Relaxed structures from a DFT study of HCl adsorbed on Ni/Si-terminated NiSi(111) precovered with 10.4 O per nm²

They can include metastable forms and reference structures, such as a clean host or a free molecule. Learned potentials proposed many of the starting structures, and made any amorphous part.

A slab (ClHNi42O12Si48), relaxed in rev-vdW-DF2 with the first 51 atoms held:
104
Lattice="12.2077 0 0 -3.6401 9.4845 0 0 0 25" pbc="T T F"
Si 10.925 0.632 6
Si 5.643 3.794 6
Si 0.36 6.955 6
Ni 10.224 2.833 6.214
Ni 4.942 5.995 6.214
Ni -0.341 9.156 6.214
Si 5.426 0.475 6.349
Si 0.144 3.637 6.349
Si 7.069 6.798 6.349
Si 1.746 1.488 6.425
Si 8.671 4.65 6.425
Si 3.389 7.811 6.425
Ni 3.874 2.291 6.56
Ni -1.409 5.453 6.56
Ni 5.516 8.614 6.56
Si 8.455 1.331 6.774
Si 3.172 4.492 6.774
Si -2.11 7.654 6.774
Ni 6.365 2.25 7.511
Ni 1.083 5.412 7.511
Ni 8.008 8.573 7.511
Ni -0.119 1.743 7.78
Ni 6.806 4.905 7.78
Ni 1.523 8.066 7.78
Si 9.998 2.662 8.517
Si 4.716 5.824 8.517
Si -0.567 8.985 8.517
Ni 2.372 1.702 8.731
Ni 9.297 4.863 8.731
Ni 4.015 8.025 8.731
Si 6.102 0.357 8.942
Si 4.499 2.505 8.866
Si 0.82 3.518 8.942
Si -0.783 5.667 8.866
Si 7.745 6.68 8.942
Si 6.142 8.828 8.866
Ni 8.229 1.16 9.077
Ni 2.947 4.321 9.077
Ni -2.336 7.483 9.077
Si 0.603 0.2 9.291
Si 7.528 3.361 9.291
Si 2.246 6.522 9.291
Ni 10.721 1.119 10.028
Ni 5.438 4.28 10.028
Ni 0.156 7.441 10.028
Ni 4.236 0.612 10.296
Ni -1.046 3.773 10.296
Ni 5.879 6.934 10.296
Si 2.147 1.531 11.033
Si 9.072 4.692 11.033
Si 3.789 7.854 11.033
Ni 6.74 0.561 11.245
Si 5.18 2.413 11.226
Ni 1.464 3.717 11.182
Ni 8.396 6.889 11.205
Si 8.859 1.378 11.369
Si 3.536 4.635 11.38
Si 0.023 5.473 11.424
Ni 2.075 6.395 11.547
Si 6.925 8.655 11.461
Ni -3.196 9.456 11.517
Si -1.715 7.663 11.604
Ni 7.371 3.197 11.662
Si -0.31 2.152 11.756
Si 1.336 8.648 11.868
Si 6.829 5.663 12.305
Ni 2.896 0.047 12.581
Ni 9.808 3.073 12.606
Ni 4.444 6.372 12.598
Ni -1.861 5.545 12.655
Ni 5.037 8.883 12.678
Ni 3.224 2.686 12.763
Ni 5.301 4.076 12.793
Ni 0.04 7.109 12.984
Ni 5.426 1.602 13.24
Si 1.209 3.194 13.448
Ni 7.176 8.908 13.846
Si 6.981 0.204 13.878
Si 9.509 1.212 13.865
Si 7.184 2.903 13.929
Ni -0.54 1.8 13.99
Si -0.854 4.122 14.114
Ni 1.271 8.992 14.226
Si 2.939 6.596 14.409
Si 5.326 7.455 14.443
Si 3.9 3.991 14.519
O 1.391 7.117 14.466
O 0.217 0.034 14.627
Si 7.429 5.622 14.635
Si -1.809 9.184 14.596
Si 3.756 1.526 14.742
O 7.999 1.508 14.75
Si -1.834 6.277 14.844
O 7.374 4.026 15.112
O 2.948 5.133 15.193
O 8.799 6.213 15.259
O 6.253 6.483 15.409
O 3.923 7.59 15.378
O -1.442 7.769 15.385
O -1.031 4.992 15.546
O 2.549 0.817 15.622
O 4.168 2.857 15.699
Cl 1.43 9.059 17.162
H 0.157 9.318 17.214

A slab (ClHNi42O12Si48), relaxed in rev-vdW-DF2 with the first 51 atoms held:
104
Lattice="12.2077 0 0 -3.6401 9.4845 0 0 0 25" pbc="T T F"
Si 10.925 0.632 6
Si 5.643 3.794 6
Si 0.36 6.955 6
Ni 10.224 2.833 6.214
Ni 4.942 5.995 6.214
Ni -0.341 9.156 6.214
Si 5.426 0.475 6.349
Si 0.144 3.637 6.349
Si 7.069 6.798 6.349
Si 1.746 1.488 6.425
Si 8.671 4.65 6.425
Si 3.389 7.811 6.425
Ni 3.874 2.291 6.56
Ni -1.409 5.453 6.56
Ni 5.516 8.614 6.56
Si 8.455 1.331 6.774
Si 3.172 4.492 6.774
Si -2.11 7.654 6.774
Ni 6.365 2.25 7.511
Ni 1.083 5.412 7.511
Ni 8.008 8.573 7.511
Ni -0.119 1.743 7.78
Ni 6.806 4.905 7.78
Ni 1.523 8.066 7.78
Si 9.998 2.662 8.517
Si 4.716 5.824 8.517
Si -0.567 8.985 8.517
Ni 2.372 1.702 8.731
Ni 9.297 4.863 8.731
Ni 4.015 8.025 8.731
Si 6.102 0.357 8.942
Si 4.499 2.505 8.866
Si 0.82 3.518 8.942
Si -0.783 5.667 8.866
Si 7.745 6.68 8.942
Si 6.142 8.828 8.866
Ni 8.229 1.16 9.077
Ni 2.947 4.321 9.077
Ni -2.336 7.483 9.077
Si 0.603 0.2 9.291
Si 7.528 3.361 9.291
Si 2.246 6.522 9.291
Ni 10.721 1.119 10.028
Ni 5.438 4.28 10.028
Ni 0.156 7.441 10.028
Ni 4.236 0.612 10.296
Ni -1.046 3.773 10.296
Ni 5.879 6.934 10.296
Si 2.147 1.531 11.033
Si 9.072 4.692 11.033
Si 3.789 7.854 11.033
Ni 6.738 0.562 11.248
Si 5.178 2.412 11.232
Ni 1.464 3.717 11.183
Ni 8.396 6.89 11.202
Si 8.857 1.38 11.368
Si 3.536 4.631 11.381
Si 0.024 5.472 11.421
Ni 2.076 6.395 11.548
Si 6.922 8.657 11.458
Ni -3.198 9.457 11.517
Si -1.717 7.664 11.597
Ni 7.369 3.198 11.659
Si -0.31 2.154 11.757
Si 1.337 8.654 11.876
Si 6.827 5.66 12.293
Ni 2.894 0.042 12.578
Ni 9.807 3.075 12.606
Ni 4.447 6.369 12.591
Ni -1.858 5.545 12.653
Ni 5.032 8.886 12.677
Ni 3.227 2.685 12.764
Ni 5.305 4.075 12.8
Ni 0.034 7.111 12.977
Ni 5.424 1.606 13.253
Si 1.209 3.194 13.45
Ni 7.169 8.904 13.836
Si 6.98 0.207 13.885
Si 9.507 1.212 13.864
Si 7.193 2.913 13.928
Ni -0.543 1.799 13.991
Si -0.854 4.121 14.119
Ni 1.27 8.994 14.241
Si 2.942 6.589 14.403
Si 5.331 7.45 14.433
Si 3.905 3.985 14.524
O 1.394 7.109 14.453
O 0.204 0.016 14.622
Si 7.449 5.635 14.617
Si -1.818 9.198 14.593
Si 3.759 1.525 14.767
O 8 1.512 14.752
Si -1.805 6.302 14.831
O 7.409 4.042 15.102
O 2.95 5.129 15.191
O 8.82 6.247 15.221
O 6.273 6.491 15.398
O 3.931 7.58 15.368
O -1.419 7.792 15.418
O -1.018 5.013 15.544
O 2.5 0.861 15.594
O 4.177 2.86 15.712
H 0.069 8.279 16.798
Cl 1.208 8.844 17.098

A slab (ClHNi42O12Si48), relaxed in rev-vdW-DF2 with the first 51 atoms held:
104
Lattice="12.2077 0 0 -3.6401 9.4845 0 0 0 25" pbc="T T F"
Si 10.925 0.632 6
Si 5.643 3.794 6
Si 0.36 6.955 6
Ni 10.224 2.833 6.214
Ni 4.942 5.995 6.214
Ni -0.341 9.156 6.214
Si 5.426 0.475 6.349
Si 0.144 3.637 6.349
Si 7.069 6.798 6.349
Si 1.746 1.488 6.425
Si 8.671 4.65 6.425
Si 3.389 7.811 6.425
Ni 3.874 2.291 6.56
Ni -1.409 5.453 6.56
Ni 5.516 8.614 6.56
Si 8.455 1.331 6.774
Si 3.172 4.492 6.774
Si -2.11 7.654 6.774
Ni 6.365 2.25 7.511
Ni 1.083 5.412 7.511
Ni 8.008 8.573 7.511
Ni -0.119 1.743 7.78
Ni 6.806 4.905 7.78
Ni 1.523 8.066 7.78
Si 9.998 2.662 8.517
Si 4.716 5.824 8.517
Si -0.567 8.985 8.517
Ni 2.372 1.702 8.731
Ni 9.297 4.863 8.731
Ni 4.015 8.025 8.731
Si 6.102 0.357 8.942
Si 4.499 2.505 8.866
Si 0.82 3.518 8.942
Si -0.783 5.667 8.866
Si 7.745 6.68 8.942
Si 6.142 8.828 8.866
Ni 8.229 1.16 9.077
Ni 2.947 4.321 9.077
Ni -2.336 7.483 9.077
Si 0.603 0.2 9.291
Si 7.528 3.361 9.291
Si 2.246 6.522 9.291
Ni 10.721 1.119 10.028
Ni 5.438 4.28 10.028
Ni 0.156 7.441 10.028
Ni 4.236 0.612 10.296
Ni -1.046 3.773 10.296
Ni 5.879 6.934 10.296
Si 2.147 1.531 11.033
Si 9.072 4.692 11.033
Si 3.789 7.854 11.033
Ni 1.427 3.713 11.18
Ni 8.388 6.875 11.208
Ni 6.707 0.528 11.333
Si 5.195 2.394 11.259
Si 3.508 4.595 11.322
Si 8.846 1.421 11.359
Si -0.035 5.515 11.437
Si 6.937 8.663 11.375
Ni -3.195 9.471 11.535
Ni 2.071 6.398 11.614
Si -1.715 7.649 11.624
Ni 7.385 3.204 11.718
Si -0.348 2.177 11.776
Si 1.243 8.675 11.951
Si 6.861 5.636 12.35
Ni 4.498 6.313 12.44
Ni 2.828 0.02 12.597
Ni 5.033 8.908 12.613
Ni 3.22 2.722 12.745
Ni 9.803 3.101 12.686
Ni -1.954 5.645 12.734
Ni 5.301 4.068 12.791
Ni 0.174 7.059 13.107
Ni 5.353 1.567 13.331
Si 1.219 3.038 13.443
Ni 7.213 8.898 13.711
Si 6.911 0.115 13.867
Si 9.436 1.187 13.86
Si 2.392 6.747 13.895
Ni -0.636 1.771 13.97
Si 7.07 2.842 13.994
Si 5.68 7.295 14.025
Si -1.088 4.237 14.295
Ni 0.978 9.03 14.344
O 0.577 4.201 14.447
Si 3.784 4.249 14.419
O 0.132 0.093 14.646
Si -1.882 9.273 14.602
O 3.046 8.129 14.689
O 7.918 1.379 14.774
Si 3.667 1.728 14.816
Si 7.211 5.54 14.809
O 2.879 5.527 14.923
Si -2.199 6.339 14.917
O 7.294 3.939 15.22
O 5.874 6.36 15.405
O 8.458 6.343 15.45
O -1.692 7.827 15.453
O 2.431 0.952 15.608
O 3.915 3.168 15.681
O -1.497 5.044 15.703
H -0.375 7.983 16.476
Cl 0.886 8.325 16.75

A slab (Ni42O12Si48), relaxed in rev-vdW-DF2 with the first 51 atoms held:
102
Lattice="12.2077 0 0 -3.6401 9.4845 0 0 0 25" pbc="T T F"
Si 10.925 0.632 6
Si 5.643 3.794 6
Si 0.36 6.955 6
Ni 10.224 2.833 6.214
Ni 4.942 5.995 6.214
Ni -0.341 9.156 6.214
Si 5.426 0.475 6.349
Si 0.144 3.637 6.349
Si 7.069 6.798 6.349
Si 1.746 1.488 6.425
Si 8.671 4.65 6.425
Si 3.389 7.811 6.425
Ni 3.874 2.291 6.56
Ni -1.409 5.453 6.56
Ni 5.516 8.614 6.56
Si 8.455 1.331 6.774
Si 3.172 4.492 6.774
Si -2.11 7.654 6.774
Ni 6.365 2.25 7.511
Ni 1.083 5.412 7.511
Ni 8.008 8.573 7.511
Ni -0.119 1.743 7.78
Ni 6.806 4.905 7.78
Ni 1.523 8.066 7.78
Si 9.998 2.662 8.517
Si 4.716 5.824 8.517
Si -0.567 8.985 8.517
Ni 2.372 1.702 8.731
Ni 9.297 4.863 8.731
Ni 4.015 8.025 8.731
Si 6.102 0.357 8.942
Si 4.499 2.505 8.866
Si 0.82 3.518 8.942
Si -0.783 5.667 8.866
Si 7.745 6.68 8.942
Si 6.142 8.828 8.866
Ni 8.229 1.16 9.077
Ni 2.947 4.321 9.077
Ni -2.336 7.483 9.077
Si 0.603 0.2 9.291
Si 7.528 3.361 9.291
Si 2.246 6.522 9.291
Ni 10.721 1.119 10.028
Ni 5.438 4.28 10.028
Ni 0.156 7.441 10.028
Ni 4.236 0.612 10.296
Ni -1.046 3.773 10.296
Ni 5.879 6.934 10.296
Si 2.147 1.531 11.033
Si 9.072 4.692 11.033
Si 3.789 7.854 11.033
Ni 1.453 3.716 11.175
Ni 8.384 6.877 11.197
Ni 6.714 0.535 11.304
Si 5.198 2.395 11.272
Si 3.53 4.613 11.327
Si 8.857 1.387 11.382
Si -0.025 5.496 11.429
Si 6.919 8.664 11.391
Ni -3.206 9.469 11.522
Ni 2.068 6.388 11.612
Si -1.732 7.642 11.606
Ni 7.387 3.18 11.727
Si -0.335 2.177 11.774
Si 1.274 8.643 11.867
Si 6.88 5.652 12.353
Ni 2.837 0.004 12.535
Ni 4.47 6.351 12.501
Ni 3.269 2.708 12.749
Ni 9.786 3.071 12.727
Ni -1.931 5.614 12.724
Ni 5.026 8.896 12.684
Ni 5.31 4.12 12.768
Ni 0.145 7.062 13.07
Ni 5.521 1.691 13.373
Si 1.258 3.026 13.424
Ni 7.322 8.868 13.697
Si 6.96 0.128 13.946
Si 9.511 1.134 13.917
Si 2.357 6.77 13.904
Ni -0.568 1.736 13.966
Si 7.295 2.859 14.028
Si 5.733 7.306 14.043
Ni 0.968 9.1 14.114
Si -1.07 4.202 14.294
O 0.597 4.172 14.437
Si 3.816 4.316 14.404
O 0.284 0.086 14.627
Si -1.726 9.245 14.622
Si 3.771 1.802 14.8
Si 7.308 5.589 14.803
O 2.778 8.206 14.775
O 8.03 1.384 14.873
O 2.871 5.56 14.931
Si -2.071 6.357 14.925
O 7.422 3.996 15.227
O 5.969 6.384 15.427
O 8.561 6.429 15.385
O -1.491 7.805 15.424
O 2.655 0.894 15.625
O 3.969 3.241 15.671
O -1.471 5.009 15.7
